Relaxed surfaces of DyOCl (R-3m)

Miller indices refer to the conventional cell with roughly a = 3.8 Å, c = 28.8 Å. A slab's termination, or an adsorbate's site, needn't be the most stable one. Unless it was free, the lattice is the bulk crystal's, which may come from another functional.

A (10-12) slab (20 Cl, 20 Dy and 20 O atoms), relaxed in r2SCAN:
60
Lattice="3.7889 0 0 0 29.4548 0 0 0 26.7322" pbc="T T F"
Cl 0 11.601 6.926
O 1.894 14.856 8.005
Cl 1.894 1.949 8.088
Dy 1.894 12.77 8.456
Dy 0 15.63 8.804
O 0 5.233 9.067
Cl 0 21.836 9.136
Cl 1.894 17.662 9.339
O 0 13.49 9.448
Dy 0 3.161 9.584
Dy 1.894 6.031 9.835
O 1.894 25.105 10.125
Cl 0 8.097 10.287
O 1.894 3.913 10.553
Dy 1.894 23.031 10.638
Cl 1.894 11.548 10.949
Dy 0 25.903 10.891
O 0 15.699 11.051
Cl 1.894 27.97 11.346
O 0 23.786 11.611
Dy 0 13.499 11.657
Dy 1.894 16.542 11.926
Cl 0 2.013 12.109
O 1.894 6.181 12.071
O 1.894 14.348 12.548
Cl 0 18.519 12.513
Dy 1.894 3.991 12.76
Dy 0 7.052 12.916
O 0 26.056 13.129
Cl 1.894 21.887 13.172
O 0 4.861 13.603
Cl 1.894 9.03 13.561
Dy 0 23.865 13.816
Dy 1.894 26.926 13.972
Cl 0 12.398 14.219
O 1.894 16.569 14.184
Cl 0 28.904 14.623
O 1.894 24.736 14.661
Dy 1.894 14.375 14.806
O 0 7.131 15.121
Dy 0 17.418 15.076
Cl 1.894 2.947 15.386
O 0 15.218 15.681
Dy 0 5.014 15.841
Cl 1.894 19.369 15.783
Dy 1.894 7.886 16.094
O 1.894 27.004 16.179
Cl 0 22.82 16.445
O 1.894 5.812 16.608
Dy 1.894 24.886 16.897
Dy 0 27.756 17.148
O 0 17.427 17.284
Cl 1.894 13.255 17.393
Cl 0 9.081 17.597
O 0 25.684 17.665
Dy 0 15.287 17.928
Dy 1.894 18.147 18.276
Cl 1.894 28.968 18.644
O 1.894 16.061 18.727
Cl 0 19.316 19.806

A (01-12) slab (10 Cl, 10 Dy and 10 O atoms), relaxed in r2SCAN:
30
Lattice="3.7889 0 0 0 9.8183 0 0 0 32.7373" pbc="T T F"
Cl 0 2.402 7.271
Dy 1.894 2.704 9.163
O 1.894 4.748 9.771
O 0 2.854 10.384
Cl 1.894 0.414 10.771
Dy 0 5.046 10.841
Dy 0 1.815 12.333
Cl 1.894 6.57 12.285
O 0 4.032 12.848
O 1.894 2.137 13.512
Dy 1.894 4.359 14.022
Cl 0 9.457 14.067
Dy 1.894 1.087 15.52
Cl 0 5.791 15.485
O 1.894 3.294 16.023
O 0 1.406 16.715
Dy 0 3.613 17.218
Cl 1.894 8.728 17.252
Dy 0 0.342 18.715
Cl 1.894 5.062 18.67
O 0 2.563 19.225
O 1.894 0.668 19.89
Dy 1.894 2.886 20.404
Cl 0 7.949 20.452
Dy 1.894 9.473 21.896
Cl 0 4.287 21.967
O 1.894 1.846 22.353
O 0 9.771 22.966
Dy 0 1.997 23.574
Cl 1.894 2.299 25.466

A (10-13) slab (22 Cl, 22 Dy and 22 O atoms), relaxed in r2SCAN:
66
Lattice="3.7889 0 0 -1.8945 30.3549 0 0 0 27.2675" pbc="T T F"
Cl 1.894 1.943 7.013
O 0 5.272 7.829
Cl 1.894 12.417 8.021
Dy 0 3.228 8.446
Dy 1.894 6.106 8.563
Cl 0 8.178 8.931
O 0 15.723 8.854
Cl 1.894 22.692 9.257
O 1.894 4.025 9.376
Dy 0 13.678 9.47
Dy 1.894 16.557 9.586
O 0 26.04 9.913
Cl 0 18.63 9.954
O 1.894 14.477 10.403
Dy 0 24.029 10.636
Dy 1.894 26.909 10.596
O 1.894 6.356 10.796
Cl 0 29.013 10.836
Cl 0 2.208 11.034
O 1.894 24.877 11.526
Dy 1.894 4.214 11.579
Dy 0 7.269 11.6
O 1.894 16.814 11.82
Cl 1.894 9.284 12.02
Cl 0 12.666 12.068
O 0 5.133 12.396
Dy 1.894 14.672 12.603
Dy 0 17.728 12.621
O 1.894 27.291 12.805
Cl 1.894 19.744 13.045
Cl 0 23.149 13.277
O 0 15.593 13.421
Dy 0 28.245 13.554
Dy 1.894 25.184 13.713
O 0 7.481 13.847
Cl 1.894 30.281 13.991
Cl 1.894 3.33 14.222
O 0 26.139 14.462
Dy 0 5.347 14.646
Dy 1.894 8.402 14.665
O 0 17.942 14.872
Cl 0 10.409 15.2
Cl 1.894 13.79 15.248
O 1.894 6.261 15.447
Dy 0 15.805 15.668
Dy 1.894 18.86 15.689
O 0 28.552 15.742
Cl 0 20.867 16.234
Cl 1.894 24.417 16.432
O 1.894 16.718 16.472
Dy 1.894 29.4 16.632
Dy 0 26.52 16.672
O 1.894 8.597 16.865
Cl 0 4.445 17.314
O 1.894 27.389 17.355
Dy 1.894 6.517 17.681
Dy 0 9.396 17.798
O 1.894 19.049 17.892
Cl 1.894 0.382 18.011
Cl 0 14.897 18.337
O 0 7.351 18.413
Dy 1.894 16.968 18.705
Dy 0 19.847 18.821
Cl 1.894 10.657 19.247
O 0 17.802 19.439
Cl 1.894 21.131 20.255
